Relaxed surfaces of Ga6Te5Se (Cmc21)

Miller indices refer to the conventional cell with roughly a = 12.1 Å, b = 7.0 Å, c = 16.8 Å. A slab's termination, or an adsorbate's site, needn't be the most stable one. Unless it was free, the lattice is the bulk crystal's, which may come from another functional.

A (001) slab (12 Ga, 2 Se and 10 Te atoms), relaxed in r2SCAN+rVV10 with the first 12 atoms held:
24
Lattice="6.9666 0 0 -3.4833 6.0327 0 0 0 27.6537" pbc="T T F"
Ga 0.052 0 10.799
Ga 3.475 1.981 10.798
Ga -0.008 4.051 10.798
Te -1.152 2.007 12.043
Te 2.331 4.026 12.043
Te 2.34 0 12.137
Te 1.149 2.012 15.517
Te 4.633 4.021 15.517
Se 4.633 0 15.643
Ga 6.854 0 16.759
Ga 3.522 1.925 16.758
Ga 0.039 4.108 16.758
Te -1.15 2.01 7.124
Te 2.333 4.023 7.124
Se 2.334 0 7.27
Ga 0.108 0 8.372
Ga 3.447 1.93 8.371
Ga -0.037 4.103 8.371
Ga 6.916 0 19.185
Ga 3.491 1.978 19.185
Ga 0.008 4.055 19.185
Te 1.15 2.011 20.429
Te 4.633 4.022 20.429
Te 4.633 0 20.529
